Relaxed structures from a DFT study of one Li atom on free-standing monolayer h-BN with a six-atom hole (one ring) whose 6 rim atoms each carry one H

They can include metastable forms and reference structures, such as a clean host or a free molecule. Learned potentials proposed many of the starting structures, and made any amorphous part.

A slab (B33H6LiN33, net moment 1 μB), relaxed in r2SCAN+rVV10:
73
Lattice="14.9964 0 0 -7.4982 12.9873 0 0 0 14" pbc="T T F"
H 5.771 11.993 5.897
H 13.513 0.865 6.246
N 11.244 0.73 6.297
B 12.477 1.465 6.339
N 6.252 9.375 6.298
B 4.993 10.08 6.28
B 7.505 10.076 6.347
H 7.504 11.274 6.251
N 4.955 11.52 6.258
B 3.727 12.274 6.283
N 8.748 0.727 6.409
B 9.991 1.453 6.372
N 9.999 2.892 6.411
N 12.497 2.889 6.426
B 8.75 3.614 6.44
B 11.248 3.615 6.43
N 8.752 5.055 6.446
B 7.503 5.774 6.441
B 10.002 5.777 6.45
N 5.002 7.215 6.408
N 7.502 7.217 6.414
B 3.751 7.932 6.412
B 6.252 7.929 6.373
B 8.754 7.937 6.433
N 1.253 9.384 6.436
N 3.748 9.376 6.368
N 8.749 9.381 6.432
B 2.498 10.102 6.393
N 2.494 11.548 6.371
B 1.245 12.272 6.414
N 6.256 0.727 6.496
B 7.5 1.45 6.457
B 5.01 1.451 6.53
N 5.007 2.893 6.518
N 7.503 2.892 6.458
B -1.245 3.62 6.491
B 3.759 3.616 6.529
B 6.255 3.613 6.48
N -1.248 5.063 6.475
N 1.258 5.063 6.506
N 3.756 5.056 6.495
N 6.254 5.055 6.458
N 11.25 5.056 6.451
B -2.495 5.779 6.461
B 0.005 5.779 6.488
B 2.505 5.777 6.486
B 5.004 5.773 6.456
N -2.494 7.22 6.463
N 0.005 7.222 6.471
N 2.504 7.219 6.452
N 10.002 7.218 6.453
B -3.742 7.939 6.463
B -1.245 7.941 6.469
B 1.253 7.94 6.455
N -3.739 9.377 6.479
N -1.243 9.383 6.473
B -4.987 10.101 6.498
B -2.493 10.104 6.49
B 0.003 10.105 6.456
N -2.486 11.548 6.509
N 0.004 11.548 6.454
B -1.244 12.27 6.488
N 3.759 0.732 6.563
H 1.498 0.866 6.553
B 2.533 1.464 6.565
H 0.006 1.952 6.636
N 2.512 2.891 6.561
N 0.003 2.955 6.57
B 1.255 3.62 6.551
N -4.939 11.515 6.578
H -5.806 12.019 6.648
B -3.737 12.267 6.555
Li 5.992 12.064 8.103

A slab (B33H6LiN33, net moment 1 μB), relaxed in r2SCAN+rVV10:
73
Lattice="14.9964 0 0 -7.4982 12.9873 0 0 0 14" pbc="T T F"
H 7.499 11.262 5.523
N 11.243 0.73 5.647
H 1.495 0.866 5.596
H 13.502 0.866 5.568
B 2.531 1.463 5.647
B 12.466 1.464 5.63
N 6.252 9.374 5.627
N 8.745 9.374 5.635
B -4.99 10.097 5.644
B 4.991 10.096 5.63
B 7.499 10.067 5.597
N -4.942 11.514 5.628
N 4.942 11.514 5.603
H -5.811 12.017 5.602
H 5.811 12.016 5.567
B 3.739 12.265 5.639
N 3.754 0.73 5.664
N 6.252 0.725 5.699
N 8.745 0.725 5.694
B 5.007 1.449 5.69
B 7.499 1.446 5.702
B 9.99 1.449 5.681
H 0.001 1.949 5.655
N 2.508 2.889 5.677
N 5.003 2.89 5.7
N 7.499 2.889 5.707
N 9.995 2.89 5.694
N 12.49 2.889 5.668
N 0 2.953 5.672
B -1.251 3.62 5.678
B 1.252 3.62 5.683
B 3.756 3.615 5.696
B 6.251 3.611 5.706
B 8.746 3.611 5.704
B 11.241 3.615 5.691
N -1.253 5.061 5.699
N 1.254 5.061 5.701
N 3.752 5.055 5.704
N 6.25 5.052 5.704
N 8.747 5.052 5.704
N 11.245 5.055 5.703
B -2.501 5.778 5.703
B 0 5.778 5.705
B 2.501 5.778 5.704
B 5 5.774 5.701
B 7.499 5.772 5.698
B 9.997 5.774 5.701
N -2.499 7.218 5.705
N 0 7.22 5.711
N 2.499 7.218 5.703
N 4.999 7.214 5.688
N 7.499 7.214 5.68
N 9.998 7.214 5.691
B -3.747 7.936 5.692
B -1.249 7.939 5.707
B 1.249 7.939 5.706
B 3.747 7.936 5.688
B 6.248 7.93 5.667
B 8.749 7.931 5.671
N -3.743 9.374 5.678
N -1.248 9.381 5.704
N 1.248 9.381 5.701
N 3.744 9.374 5.67
B -2.496 10.102 5.689
B 0 10.103 5.703
B 2.497 10.102 5.682
N -2.49 11.546 5.684
N 0 11.546 5.701
N 2.49 11.545 5.674
B -3.739 12.265 5.657
B -1.246 12.268 5.696
B 1.246 12.268 5.691
Li 7.381 12.835 8.477

A slab (B33H6LiN33, net moment 1 μB), relaxed in r2SCAN+rVV10:
73
Lattice="14.9964 0 0 -7.4982 12.9873 0 0 0 14" pbc="T T F"
H -0.001 1.971 5.893
H 1.489 0.835 6.196
H 13.505 0.835 6.214
N -0.002 2.918 6.244
B 2.525 1.432 6.295
B 12.468 1.432 6.309
N 2.505 2.868 6.264
N 12.487 2.868 6.268
B -1.269 3.605 6.257
B 1.264 3.605 6.26
B 3.757 3.591 6.338
B 11.235 3.591 6.34
N -1.256 5.036 6.344
N 1.252 5.035 6.347
N 3.749 0.703 6.377
N 6.248 0.699 6.406
N 8.744 0.699 6.41
N 11.244 0.703 6.388
B 5.002 1.421 6.386
B 7.496 1.419 6.407
B 9.991 1.42 6.391
N 4.999 2.864 6.372
N 7.496 2.863 6.406
N 9.993 2.864 6.376
B 6.249 3.585 6.401
B 8.744 3.585 6.402
N 3.75 5.03 6.378
N 6.248 5.026 6.421
N 8.745 5.026 6.42
N 11.242 5.03 6.376
B 5 5.749 6.422
B 7.496 5.746 6.441
B 9.993 5.749 6.419
B -2.508 5.755 6.382
B -0.002 5.755 6.368
B 2.504 5.755 6.385
N -2.502 7.192 6.419
N -0.002 7.192 6.408
N 2.497 7.192 6.423
B -3.751 7.912 6.446
B -1.252 7.915 6.422
B 1.248 7.914 6.424
N -1.25 9.354 6.433
N 1.246 9.354 6.436
B -2.499 10.076 6.443
B -0.002 10.077 6.43
B 2.495 10.076 6.45
N -2.493 11.519 6.427
N -0.002 11.519 6.421
N 2.489 11.519 6.435
B -3.744 12.238 6.438
B -1.249 12.241 6.416
B 1.245 12.241 6.42
B 3.74 12.238 6.45
N 4.997 7.188 6.458
N 7.496 7.187 6.475
N 9.996 7.188 6.454
B 3.747 7.912 6.451
B 6.246 7.906 6.487
B 8.746 7.906 6.485
N -3.746 9.349 6.461
N 3.742 9.349 6.468
N 6.25 9.348 6.515
N 8.743 9.349 6.51
B 7.496 10.044 6.514
B -4.994 10.072 6.498
B 4.99 10.072 6.507
H 7.496 11.239 6.501
N -4.945 11.489 6.51
N 4.941 11.489 6.523
H -5.815 11.989 6.571
H 5.811 11.989 6.588
Li -0.042 1.775 8.107
